Relaxed point defects in Ba2SnO4 (I4/mmm)

Each is one defect in a periodic cell, named by the atoms that it adds and removes. Nearby atoms may have rearranged, and its site needn't be the most stable one. Unless it was free, the lattice is the bulk crystal's, which may come from another functional.

K in place of one Ba atom (Ba17KO36Sn9, charge +1), loosely relaxed in r2SCAN:
63
Lattice="-6.2375 -6.2375 -6.6577 -6.2375 6.2375 -6.6577 6.2375 -6.2375 -6.6577" pbc="T T T"
O -4.046 -8.338 -15.421
O -4.061 -4.067 -15.426
O -8.336 -4.027 -15.409
Ba -2.1 -10.343 -15.315
Ba -2.04 -6.239 -15.296
Ba -10.335 -2.099 -15.317
Ba -6.236 -2.06 -15.296
Ba -2.085 -2.093 -15.313
K -5.961 -6.001 -15.217
Sn -4.143 -8.284 -13.377
O -2.038 -4.178 -13.395
Sn -8.274 -4.145 -13.369
Sn -4.137 -4.146 -13.378
O -4.157 -2.046 -13.381
O -2.04 -8.324 -13.314
O -4.071 -6.218 -13.32
O -6.208 -4.081 -13.317
O -8.313 -2.039 -13.306
O 0.02 -1.994 -13.217
O -1.992 0.012 -13.211
O 0.015 -10.477 -13.115
O -10.47 0.014 -13.12
Ba -6.198 -6.201 -11.477
Ba -2.172 -2.197 -11.521
Ba -2.046 -6.229 -11.402
Ba -10.319 -2.149 -11.381
Ba -6.218 -2.05 -11.4
O -4.134 -8.321 -11.307
O 0.041 -8.268 -11.275
O 0.031 -4.184 -11.31
O -8.318 -4.119 -11.3
O -4.122 -4.137 -11.309
O -4.214 0.031 -11.317
O -8.258 0.058 -11.283
O -1.512 -1.114 -9.382
O -6.181 -6.178 -8.871
O -2.268 -2.239 -8.764
O -2.215 -6.215 -8.723
O 2.192 -6.2 -8.747
Ba -4.165 -4.161 -8.671
Ba 0.023 -4.067 -8.66
O -6.212 -2.22 -8.716
Ba -4.031 0.008 -8.674
O -6.193 2.194 -8.748
Sn -6.224 -6.227 -6.895
O 0 -6.19 -6.792
O -6.194 -0.002 -6.767
Sn -2.073 -6.206 -6.676
Sn 2.081 -6.205 -6.705
O -2.085 -4.116 -6.715
O 2.103 -4.135 -6.698
Sn -6.204 -2.076 -6.669
O -4.121 -2.088 -6.673
O 0 -2.092 -6.715
O -2.096 0.004 -6.656
Sn -6.198 2.074 -6.707
O -4.13 2.102 -6.692
Sn -2.042 -2.039 -6.617
Ba -4.058 -4.063 -4.717
Ba 0.039 -4.149 -4.742
Ba 4.086 -4.098 -4.718
Ba -4.149 0.031 -4.737
O -2.063 -2.09 -4.584

K in place of one Ba atom (Ba17KO36Sn9, charge +3), loosely relaxed in r2SCAN:
63
Lattice="-6.2375 -6.2375 -6.6577 -6.2375 6.2375 -6.6577 6.2375 -6.2375 -6.6577" pbc="T T T"
O -4.064 -8.368 -15.354
O -8.371 -4.06 -15.354
O -4.126 -4.133 -15.394
Ba -2.078 -6.26 -15.276
Ba -6.26 -2.087 -15.274
Ba -2.111 -2.115 -15.273
K -6.047 -6.058 -14.928
Sn -4.178 -4.181 -13.359
O -2.067 -4.212 -13.401
O -4.208 -2.071 -13.398
O -2.041 -8.356 -13.272
Sn -4.139 -8.314 -13.317
Sn -8.311 -4.14 -13.315
O -8.347 -2.042 -13.274
O -0.01 -2.027 -13.252
O -2.03 -0.013 -13.256
O -4.065 -6.253 -13.228
O -6.25 -4.072 -13.23
O 0.007 -10.495 -13.144
O -10.493 0.009 -13.146
Ba -2.257 -2.266 -11.604
Ba -2.037 -6.267 -11.377
Ba -6.202 -6.203 -11.42
Ba -6.264 -2.043 -11.378
O 0.131 -8.314 -11.298
O -4.16 -4.166 -11.289
O -0.011 -4.195 -11.291
O -4.205 -0.009 -11.294
O -8.312 0.131 -11.299
O -0.79 -0.711 -10.286
O -1.508 -1.406 -9.295
O -6.196 -6.197 -8.87
O -2.211 -6.24 -8.712
O 2.114 -6.188 -8.724
Ba -4.217 -4.217 -8.652
O -6.248 -2.211 -8.711
O -6.187 2.119 -8.725
Ba 0.072 -4.126 -8.635
Ba 4.136 -4.141 -8.619
Ba -4.121 0.075 -8.635
Ba -4.138 4.136 -8.619
O -2.08 -4.05 -6.88
O -4.054 -2.081 -6.883
Sn -2.102 -6.203 -6.679
O -0.029 -6.197 -6.733
Sn 2.055 -6.232 -6.684
O 2.093 -4.161 -6.655
Sn -6.2 -2.101 -6.677
O -0.023 -2.106 -6.652
O -6.199 -0.028 -6.728
Sn -6.228 2.054 -6.684
O -4.16 2.095 -6.654
O -2.11 -0.02 -6.632
Sn -2.047 -2.042 -6.474
Ba 0.029 -4.187 -4.706
Ba 4.114 -4.18 -4.683
Ba -4.1 -4.1 -4.677
Ba -4.188 0.033 -4.703
Ba -4.166 4.114 -4.688
O 2.085 -2.136 -4.609
O -2.136 2.098 -4.605
O -2.137 -2.138 -4.494
Sn -0.018 -0.018 -0.237

K in place of one Ba atom (Ba17KO36Sn9, atomic moments summing to 0.6 μB), loosely relaxed in r2SCAN:
63
Lattice="-6.2375 -6.2375 -6.6577 -6.2375 6.2375 -6.6577 6.2375 -6.2375 -6.6577" pbc="T T T"
O -4.056 -8.338 -15.428
O -4.069 -4.077 -15.434
O -8.338 -4.025 -15.411
Ba -2.06 -10.369 -15.287
Ba -2.04 -6.237 -15.298
Ba -10.357 -2.072 -15.29
Ba -6.229 -2.069 -15.298
Ba -2.054 -2.068 -15.291
K -5.964 -6.058 -15.23
Sn -4.144 -8.284 -13.375
Sn -8.27 -4.153 -13.369
Sn -4.139 -4.155 -13.381
O -2.044 -4.188 -13.398
O -4.156 -2.059 -13.373
O 0.024 -10.381 -13.261
O -2.049 -8.315 -13.323
O -4.081 -6.222 -13.311
O -6.205 -4.106 -13.317
O -8.291 -2.049 -13.312
O -10.371 0.017 -13.267
Ba -2.142 -2.182 -11.522
Ba -6.192 -6.204 -11.436
Ba -2.048 -6.234 -11.404
Ba -10.312 -2.135 -11.399
Ba -6.213 -2.051 -11.406
O -4.149 -8.314 -11.297
O 0.031 -8.292 -11.268
O 0.024 -4.166 -11.297
O -8.296 -4.127 -11.288
O -4.124 -4.142 -11.302
O -4.232 0.034 -11.313
O -8.271 0.059 -11.284
O -1.685 -0.999 -9.385
O -6.205 -6.2 -8.756
O -2.118 -6.212 -8.755
O 2.125 -6.199 -8.762
O -2.231 -2.245 -8.752
O -6.183 2.106 -8.763
Ba 0.033 -4.097 -8.655
O -6.198 -2.115 -8.739
Ba -4.071 0.02 -8.67
Ba -4.19 -4.185 -8.636
O 0.006 -6.197 -6.758
Sn -6.22 -6.228 -6.716
Sn -2.054 -6.208 -6.693
Sn 2.076 -6.209 -6.706
O -2.071 -4.107 -6.728
O 2.096 -4.13 -6.697
Sn -6.205 -2.062 -6.675
O -4.114 -2.069 -6.654
O 0.005 -2.074 -6.721
O -6.205 0.002 -6.701
Sn -6.197 2.068 -6.707
O -4.123 2.094 -6.678
O -6.21 4.157 -6.663
O 4.164 -6.22 -6.641
Sn -2.037 -2.034 -6.611
O -2.087 0.005 -6.624
Ba -4.066 -4.077 -4.735
Ba 0.038 -4.15 -4.742
Ba 4.105 -4.116 -4.72
Ba -4.147 0.035 -4.736
O -2.04 -2.089 -4.571

K in place of one Ba atom (Ba17KO36Sn9, charge +2, atomic moments summing to 0.8 μB), loosely relaxed in r2SCAN:
63
Lattice="-6.2375 -6.2375 -6.6577 -6.2375 6.2375 -6.6577 6.2375 -6.2375 -6.6577" pbc="T T T"
O -4.078 -8.369 -15.365
O -8.373 -4.073 -15.362
O -4.131 -4.134 -15.396
Ba -2.096 -6.263 -15.269
Ba -6.262 -2.099 -15.269
Ba -2.115 -2.115 -15.27
K -6.036 -6.048 -14.929
Sn -4.181 -4.182 -13.353
O -2.072 -4.205 -13.395
O -4.202 -2.075 -13.392
O -2.042 -8.354 -13.265
Sn -4.142 -8.318 -13.323
Sn -8.317 -4.142 -13.323
O -8.351 -2.042 -13.266
O -4.067 -6.249 -13.235
O -6.248 -4.071 -13.237
O -0.009 -2.024 -13.24
O -2.026 -0.011 -13.246
O 0.007 -10.498 -13.146
O -10.496 0.007 -13.147
Ba -2.256 -2.261 -11.605
Ba -2.052 -6.264 -11.378
Ba -6.203 -6.206 -11.425
Ba -6.26 -2.053 -11.378
O 0.141 -8.316 -11.294
O -4.16 -4.161 -11.276
O -0.028 -4.187 -11.279
O -4.194 -0.024 -11.281
O -8.315 0.14 -11.294
O -0.753 -0.676 -10.329
O -1.43 -1.342 -9.359
O -6.2 -6.202 -8.867
O -2.212 -6.237 -8.71
O 2.122 -6.199 -8.723
Ba -4.218 -4.219 -8.652
O -6.239 -2.211 -8.709
O -6.196 2.122 -8.721
Ba 0.084 -4.144 -8.629
Ba 4.124 -4.131 -8.619
Ba -4.14 0.085 -8.63
Ba -4.13 4.124 -8.619
O -2.084 -4.053 -6.879
O -4.055 -2.084 -6.881
Sn -2.097 -6.212 -6.675
O -0.027 -6.205 -6.728
Sn 2.055 -6.231 -6.675
Sn -6.213 -2.097 -6.675
O -0.036 -2.112 -6.673
O -6.206 -0.027 -6.724
O -2.113 -0.033 -6.658
Sn -6.229 2.054 -6.674
O 2.087 -4.167 -6.648
O -4.167 2.088 -6.643
Sn -2.049 -2.046 -6.472
Ba 0.035 -4.18 -4.707
Ba 4.098 -4.157 -4.683
Ba -4.107 -4.107 -4.673
Ba -4.181 0.035 -4.706
Ba -4.149 4.099 -4.685
O 2.07 -2.121 -4.607
O -2.12 2.076 -4.606
O -2.141 -2.141 -4.491
Sn -0.021 -0.021 -0.232

K in place of one Ba atom (Ba47KO96Sn24, charge -1), relaxed in r2SCAN:
168
Lattice="-12.475 8.3166 0 -12.475 -8.3166 0 0 8.3166 13.3154" pbc="T T T"
Sn -16.631 -4.161 0.005
O -14.553 -4.158 0.002
O -10.396 -4.157 0.002
Sn -8.318 -4.161 0.005
O -6.237 -4.159 0.001
O -20.791 -2.079 0.001
O -16.632 -2.079 0.003
O -12.475 -2.078 0.002
O -8.318 -2.079 0.003
O -4.158 -2.079 0.001
O -18.712 0 0.004
Sn -16.634 0 0.003
O -14.554 0 0.002
O -10.396 0 0.001
Sn -8.316 0 0.003
O -6.238 0 0.004
O -20.791 2.078 0.001
O -16.632 2.079 0.003
O -12.475 2.078 0.002
O -8.318 2.079 0.003
O -4.158 2.078 0.001
Sn -16.631 4.16 0.005
O -14.553 4.157 0.002
O -10.396 4.157 0.002
Sn -8.318 4.16 0.005
O -6.237 4.158 0.001
Ba -18.72 -2.075 1.951
Ba -14.552 -2.086 1.952
Ba -10.398 -2.085 1.952
Ba -6.23 -2.075 1.951
Ba -22.897 2.052 1.968
Ba -18.72 2.075 1.951
Ba -14.552 2.086 1.952
Ba -10.398 2.085 1.952
Ba -6.23 2.075 1.951
Ba -2.053 2.053 1.968
Ba -14.527 6.264 1.968
Ba -10.422 6.264 1.968
O -12.475 8.317 2.008
O -16.64 -4.152 2.067
O -12.475 -4.163 2.063
O -8.31 -4.152 2.067
O -20.801 0 2.062
O -16.63 -0.001 2.067
O -12.475 0 2.064
O -8.32 0 2.068
O -4.149 -0.001 2.062
O -16.641 4.152 2.067
O -12.475 4.163 2.063
O -8.309 4.152 2.067
O -14.557 -2.073 4.59
O -10.394 -2.073 4.59
O -22.804 2.148 4.588
O -18.715 2.076 4.593
O -14.556 2.073 4.59
O -10.394 2.073 4.59
O -6.236 2.076 4.593
O -2.146 2.147 4.588
O -18.71 6.24 4.593
O -14.622 6.17 4.588
O -10.328 6.169 4.588
O -6.24 6.24 4.593
Ba -12.475 -4.183 4.713
Ba -16.642 0 4.712
Ba -12.475 0 4.706
Ba -8.309 0 4.712
Ba -20.798 4.153 4.716
Ba -16.626 4.163 4.716
Ba -12.475 4.182 4.713
Ba -8.323 4.163 4.716
Ba -4.152 4.153 4.716
Ba -16.612 8.316 4.715
K -12.476 8.317 4.703
Ba -8.338 8.316 4.715
Sn -14.544 6.248 6.637
Sn -10.406 6.248 6.637
Sn -14.544 10.386 6.638
Sn -10.407 10.386 6.638
Sn -14.554 -2.081 6.656
O -12.475 -2.076 6.654
Sn -10.396 -2.081 6.656
O -14.554 0 6.653
O -10.396 0 6.654
O -20.788 2.084 6.674
Sn -18.716 2.078 6.66
O -16.635 2.074 6.659
Sn -14.554 2.081 6.656
O -12.475 2.076 6.653
Sn -10.396 2.081 6.656
O -8.315 2.074 6.659
Sn -6.234 2.078 6.66
O -4.163 2.083 6.675
O -22.868 4.165 6.672
O -18.712 4.158 6.662
O -14.557 4.152 6.672
O -10.393 4.152 6.672
O -6.238 4.158 6.662
O -2.082 4.165 6.672
O -20.79 6.242 6.659
Sn -18.709 6.239 6.66
O -16.638 6.233 6.675
O -12.475 6.198 6.674
O -8.313 6.233 6.675
Sn -6.241 6.239 6.66
O -4.16 6.242 6.659
O -18.713 8.317 6.661
O -14.594 8.317 6.675
O -10.357 8.317 6.675
O -6.237 8.317 6.661
O -12.475 10.436 6.675
Ba -16.636 0 8.604
Ba -12.475 0 8.598
Ba -8.314 0 8.604
Ba -20.8 4.152 8.598
Ba -16.625 4.165 8.598
Ba -12.475 4.161 8.599
Ba -8.325 4.165 8.598
Ba -4.151 4.152 8.598
Ba -16.633 8.317 8.599
Ba -12.475 8.317 8.559
Ba -8.317 8.317 8.599
Ba -12.475 12.472 8.599
O -18.704 2.083 8.729
O -14.555 2.068 8.724
O -10.395 2.068 8.724
O -6.247 2.083 8.729
O -22.87 6.249 8.724
O -18.722 6.234 8.729
O -14.553 6.237 8.717
O -10.397 6.237 8.717
O -6.228 6.234 8.729
O -2.08 6.249 8.724
O -14.554 10.396 8.717
O -10.396 10.396 8.717
O -12.475 0 11.229
O -12.475 4.171 11.249
O -20.779 8.316 11.247
O -12.475 8.317 11.246
O -4.171 8.316 11.247
O -12.475 12.462 11.249
O -16.633 4.16 11.253
O -8.317 4.16 11.253
O -16.631 8.316 11.254
O -8.318 8.316 11.254
O -16.633 12.473 11.254
O -8.317 12.473 11.254
Ba -14.559 2.084 11.364
Ba -10.391 2.083 11.365
Ba -22.866 6.233 11.365
Ba -18.711 6.237 11.37
Ba -14.552 6.24 11.362
Ba -10.398 6.24 11.361
Ba -6.239 6.237 11.37
Ba -2.084 6.232 11.365
Ba -18.711 10.396 11.37
Ba -14.552 10.393 11.362
Ba -10.398 10.393 11.362
Ba -6.239 10.395 11.37
Sn -12.475 0 13.289
O -12.475 2.085 13.288
Sn -12.475 4.158 13.314
O -22.865 8.316 13.286
Sn -20.791 8.316 13.313
Sn -12.475 8.316 13.313
Sn -4.159 8.316 13.313
O -2.085 8.316 13.286
Sn -12.475 12.475 13.314
O -12.475 14.548 13.288
